Relaxed structures: P63/mmc Nb2GaC(0001) on P63/mcm Zr5Ge3(0001)

7 cells of Nb2GaC(0001) on 1 of Zr5Ge3(0001), with [1-540] along [11-20]; the film is strained by −2.5% and −2.5% in the plane and +2.2% along its normal. The learned potential PET-MAD placed the film on the substrate, for up to three pairs of terminations. DFT then relaxed up to 6 Å on each side of the interface, with the rest of the substrate held and the rest of the film rigid, and the same atoms of each slab alone.

The interface (14 C, 14 Ga, 15 Ge, 28 Nb and 25 Zr atoms), relaxed in r2SCAN+rVV10:
96
Lattice="8.0616 0 0 -4.0308 6.9815 0 0 0 40.32" pbc="T T F"
Zr 4.03 2.328 6.957
Zr 0.001 4.653 6.957
Ge 4.882 0 8.188
Ge 1.59 2.753 8.188
Ge -2.44 4.226 8.189
Zr 2.012 0 8.499
Zr -1.006 1.746 8.499
Zr 3.022 5.234 8.497
Zr 4.031 2.327 9.713
Zr 0 4.654 9.711
Zr 6.009 0.001 11.108
Zr 1.026 1.78 11.107
Ge 6.489 2.721 11.113
Ge 2.459 4.261 11.114
Zr 5.054 5.204 11.105
Ge -0.892 6.98 11.114
Zr 4.031 2.327 12.523
Zr 0 4.654 12.523
Zr 2.047 0 13.922
Ge 4.935 0 13.922
Zr -1.024 1.773 13.922
Ge 1.563 2.708 13.922
Ge -2.468 4.274 13.922
Zr 3.007 5.209 13.922
Zr 4.037 2.318 15.319
Zr -0.009 4.652 15.371
Zr 6.005 0.01 16.742
Zr 1.031 1.756 16.744
Ge -1.55 2.738 16.704
Ge 2.429 4.251 16.702
Zr 5.054 5.184 16.747
Ge -0.882 6.961 16.697
Zr 4.043 2.328 18.124
Zr -0.002 4.663 18.43
Zr -0.979 1.74 19.339
Zr 3.039 5.289 19.318
Zr -2.065 6.971 19.31
Ge 4.865 0.104 19.597
Ge 1.697 2.722 19.589
Ge 5.536 4.173 19.594
Nb 4.028 2.328 21.459
Nb 1.131 1.332 21.848
Nb -1.16 3.343 21.837
Nb 1.709 4.302 21.827
Nb -0.564 6.304 21.833
Nb 6.346 0.313 21.855
Nb 4.609 5.338 21.861
C 2.898 1.015 22.996
C 5.729 2.013 23.003
C 3.444 3.964 23.003
C 8.053 0.004 23.105
C 0.56 2.994 23.094
C -1.733 4.996 23.091
C 1.147 5.982 23.09
Nb 4.583 0.703 24.31
Nb -0.6 1.671 24.33
Nb 2.315 2.662 24.315
Nb 5.149 3.643 24.305
Nb -0.021 4.667 24.342
Nb 2.865 5.644 24.332
Nb -2.305 6.67 24.334
Ga 6.324 0.339 26.531
Ga 1.141 1.336 26.531
Ga 4.02 2.333 26.531
Ga -1.162 3.331 26.531
Ga 1.717 4.328 26.531
Ga 4.596 5.325 26.531
Ga -0.586 6.323 26.531
Nb 4.595 0.671 28.728
Nb -0.588 1.668 28.728
Nb 2.291 2.666 28.728
Nb 5.17 3.663 28.728
Nb -0.012 4.66 28.728
Nb 2.867 5.657 28.728
Nb -2.316 6.655 28.728
C 8.048 0.005 29.998
C 2.866 1.003 29.998
C 5.745 2 29.998
C 0.563 2.998 29.998
C 3.442 3.995 29.998
C -1.741 4.992 29.998
C 1.138 5.99 29.998
Nb 6.323 0.338 31.251
Nb 1.141 1.335 31.251
Nb 4.02 2.333 31.251
Nb -1.163 3.33 31.251
Nb 1.717 4.327 31.251
Nb 4.596 5.325 31.251
Nb -0.587 6.322 31.251
Ga 4.604 0.668 33.415
Ga -0.579 1.665 33.415
Ga 2.3 2.663 33.415
Ga 5.179 3.66 33.415
Ga -0.003 4.657 33.415
Ga 2.876 5.655 33.415
Ga -2.306 6.652 33.415

The strained slab of P63/mmc Nb2GaC(0001) alone (14 C, 14 Ga and 28 Nb atoms), relaxed in r2SCAN+rVV10:
56
Lattice="8.0616 0 0 -4.0308 6.9815 0 0 0 25.6" pbc="T T F"
Nb 6.343 0.333 7.006
Nb 1.16 1.33 7.006
Nb 4.039 2.328 7.006
Nb -1.143 3.325 7.006
Nb 1.736 4.322 7.006
Nb 4.615 5.32 7.006
Nb -0.567 6.317 7.006
C -0.001 0.003 8.21
C 2.879 1 8.21
C 5.758 1.998 8.21
C 0.575 2.995 8.21
C 3.454 3.992 8.21
C -1.728 4.99 8.21
C 1.151 5.987 8.21
Nb 4.593 0.67 9.48
Nb -0.59 1.668 9.48
Nb 2.289 2.665 9.48
Nb 5.168 3.662 9.48
Nb -0.014 4.66 9.48
Nb 2.865 5.657 9.48
Nb -2.317 6.654 9.48
Ga 6.336 0.337 11.694
Ga 1.153 1.335 11.694
Ga 4.032 2.332 11.694
Ga -1.15 3.329 11.694
Ga 1.729 4.327 11.694
Ga 4.608 5.324 11.694
Ga -0.574 6.322 11.694
Nb 4.607 0.669 13.891
Nb -0.576 1.667 13.891
Nb 2.303 2.664 13.891
Nb 5.182 3.662 13.891
Nb 0 4.659 13.891
Nb 2.879 5.656 13.891
Nb -2.303 6.654 13.891
C -0.001 0.004 15.161
C 2.878 1.002 15.161
C 5.757 1.999 15.161
C 0.575 2.996 15.161
C 3.454 3.994 15.161
C -1.729 4.991 15.161
C 1.151 5.988 15.161
Nb 6.335 0.337 16.413
Nb 1.153 1.334 16.413
Nb 4.032 2.332 16.413
Nb -1.15 3.329 16.413
Nb 1.729 4.326 16.413
Nb 4.608 5.324 16.413
Nb -0.575 6.321 16.413
Ga 4.616 0.667 18.578
Ga -0.567 1.664 18.578
Ga 2.313 2.662 18.578
Ga 5.192 3.659 18.578
Ga 0.009 4.656 18.578
Ga 2.888 5.654 18.578
Ga -2.294 6.651 18.578

The interface (14 C, 14 Ga, 15 Ge, 28 Nb and 25 Zr atoms), relaxed in r2SCAN+rVV10:
96
Lattice="8.0616 0 0 -4.0308 6.9815 0 0 0 40.32" pbc="T T F"
Zr 0.008 4.654 6.755
Ge 1.553 2.762 8.035
Ge -2.413 4.254 8.022
Ge 0.869 6.943 8.034
Zr 1.997 0.006 8.241
Zr 7.061 1.725 8.241
Zr 3.036 5.244 8.244
Zr 4.03 2.326 9.279
Zr 0 4.657 9.508
Ge 6.465 2.717 10.848
Ge 3.145 0.024 10.851
Zr 1.014 1.779 10.864
Ge 2.478 4.243 10.853
Zr -3.003 5.215 10.858
Zr 1.983 6.975 10.864
Zr 4.031 2.327 12.273
Zr 0 4.654 12.273
Zr 2.047 0 13.671
Ge 4.935 0 13.671
Zr -1.024 1.773 13.671
Ge 1.563 2.708 13.671
Ge -2.468 4.274 13.671
Zr 3.007 5.209 13.671
Zr -0.013 4.653 15.043
Zr 4.037 2.323 15.081
Ge 3.112 0.025 16.469
Zr 6.01 0 16.466
Zr 1.012 1.748 16.464
Ge 6.488 2.684 16.478
Ge 2.474 4.255 16.472
Zr 5.041 5.204 16.476
Zr -0.017 4.673 17.728
Zr 4.029 2.326 17.954
Zr 3.004 5.277 19.244
Zr -2.032 6.935 19.246
Zr -0.973 1.754 19.259
Ge 4.833 0.214 19.595
Ge 1.821 2.684 19.605
Ge 5.464 4.08 19.591
Zr 0.019 4.644 20.124
Nb 4.044 2.311 21.691
Nb 6.328 0.277 21.946
Nb 1.132 1.363 21.947
Nb 4.661 5.308 21.97
Nb -1.195 3.297 22.076
Nb 1.777 4.273 22.086
Nb -0.552 6.356 22.086
C 2.871 1.047 23.199
C 5.722 1.95 23.196
C 3.511 3.964 23.208
C -4.027 6.976 23.195
C 0.558 2.979 23.293
C -1.723 5 23.292
C 1.173 5.971 23.292
Nb 4.596 0.689 24.503
Nb -0.591 1.633 24.497
Nb 2.318 2.654 24.502
Nb 5.166 3.64 24.502
Nb -0.006 4.657 24.542
Nb 2.9 5.657 24.51
Nb -2.321 6.672 24.503
Ga 6.335 0.328 26.715
Ga 1.153 1.326 26.715
Ga 4.032 2.323 26.715
Ga -1.151 3.32 26.715
Ga 1.728 4.318 26.715
Ga 4.607 5.315 26.715
Ga -0.575 6.312 26.715
Nb 4.606 0.66 28.912
Nb -0.577 1.658 28.912
Nb 2.303 2.655 28.912
Nb 5.182 3.652 28.912
Nb -0.001 4.65 28.912
Nb 2.878 5.647 28.912
Nb -2.304 6.645 28.912
C 2.877 0.993 30.182
C 5.756 1.99 30.182
C 0.574 2.987 30.182
C 3.453 3.985 30.182
C -1.729 4.982 30.182
C 1.15 5.979 30.182
C 4.029 6.977 30.182
Nb 6.335 0.328 31.435
Nb 1.152 1.325 31.435
Nb 4.031 2.322 31.435
Nb -1.151 3.32 31.435
Nb 1.728 4.317 31.435
Nb 4.607 5.314 31.435
Nb -0.575 6.312 31.435
Ga 4.615 0.658 33.599
Ga -0.567 1.655 33.599
Ga 2.312 2.652 33.599
Ga 5.191 3.65 33.599
Ga 0.008 4.647 33.599
Ga 2.888 5.644 33.599
Ga -2.295 6.642 33.599

The interface (14 C, 14 Ga, 15 Ge, 28 Nb and 25 Zr atoms), relaxed in r2SCAN+rVV10:
96
Lattice="8.0616 0 0 -4.0308 6.9815 0 0 0 40.32" pbc="T T F"
Ge 1.561 2.698 7.211
Ge -2.471 4.28 7.213
Ge 0.918 6.981 7.215
Zr 2.023 0 7.264
Zr -1.01 1.754 7.266
Zr 3.017 5.227 7.268
Zr 4.03 2.327 8.392
Zr 0.001 4.654 8.389
Ge 3.156 0 9.912
Ge -1.579 2.736 9.911
Ge 2.452 4.249 9.914
Zr 6.038 0.002 9.979
Zr 1.011 1.754 9.976
Zr 5.04 5.232 9.975
Zr 4.033 2.328 11.336
Zr 0 4.654 11.337
Zr 2.047 0 12.744
Ge 4.935 0 12.744
Zr -1.024 1.773 12.744
Ge 1.563 2.708 12.744
Ge -2.468 4.274 12.744
Zr 3.007 5.209 12.744
Zr 4.031 2.327 14.143
Zr 0 4.654 14.143
Ge 3.11 0.002 15.545
Zr 1.005 1.746 15.531
Ge 6.502 2.694 15.547
Zr 5.05 5.202 15.521
Zr 1.975 6.975 15.533
Ge 2.463 4.259 15.559
Zr 4.036 2.317 16.915
Zr -0.006 4.652 16.902
Ge 4.933 0.007 18.414
Zr -0.988 1.729 18.398
Ge 1.585 2.706 18.425
Ge 5.561 4.263 18.378
Zr 3.017 5.265 18.413
Zr -2.029 6.962 18.38
Zr 4.049 2.319 19.524
Zr -0.033 4.65 19.479
Nb 6.274 0.317 21.332
Nb 1.167 1.398 21.361
Nb 4.652 5.284 21.351
Nb -1.19 3.263 21.585
Nb 1.8 4.321 21.562
Nb -0.598 6.383 21.569
Nb 4.032 2.339 21.896
C -0.004 0.009 22.581
C 0.568 2.995 22.774
C -1.739 5.001 22.759
C 1.153 5.993 22.761
C 2.792 0.987 22.865
C 5.806 1.941 22.87
C 3.465 4.082 22.867
Nb -0.56 1.634 24.019
Nb -0.015 4.671 24.034
Nb 2.877 5.721 24.014
Nb -2.379 6.651 24.004
Nb 4.6 0.64 24.11
Nb 2.251 2.683 24.115
Nb 5.195 3.699 24.119
Ga 6.324 0.345 26.268
Ga 1.142 1.343 26.268
Ga 4.021 2.34 26.268
Ga -1.162 3.337 26.268
Ga 1.717 4.335 26.268
Ga 4.596 5.332 26.268
Ga -0.586 6.329 26.268
Nb 4.595 0.677 28.466
Nb -0.588 1.675 28.466
Nb 2.292 2.672 28.466
Nb 5.171 3.669 28.466
Nb -0.012 4.667 28.466
Nb 2.867 5.664 28.466
Nb -2.315 6.661 28.466
C 8.049 0.012 29.736
C 2.866 1.009 29.736
C 5.745 2.007 29.736
C 0.563 3.004 29.736
C 3.442 4.001 29.736
C -1.74 4.999 29.736
C 1.139 5.996 29.736
Nb 6.324 0.344 30.988
Nb 1.141 1.342 30.988
Nb 4.02 2.339 30.988
Nb -1.162 3.337 30.988
Nb 1.717 4.334 30.988
Nb 4.596 5.331 30.988
Nb -0.586 6.329 30.988
Ga 4.604 0.674 33.153
Ga -0.578 1.672 33.153
Ga 2.301 2.669 33.153
Ga 5.18 3.667 33.153
Ga -0.003 4.664 33.153
Ga 2.877 5.661 33.153
Ga -2.306 6.659 33.153
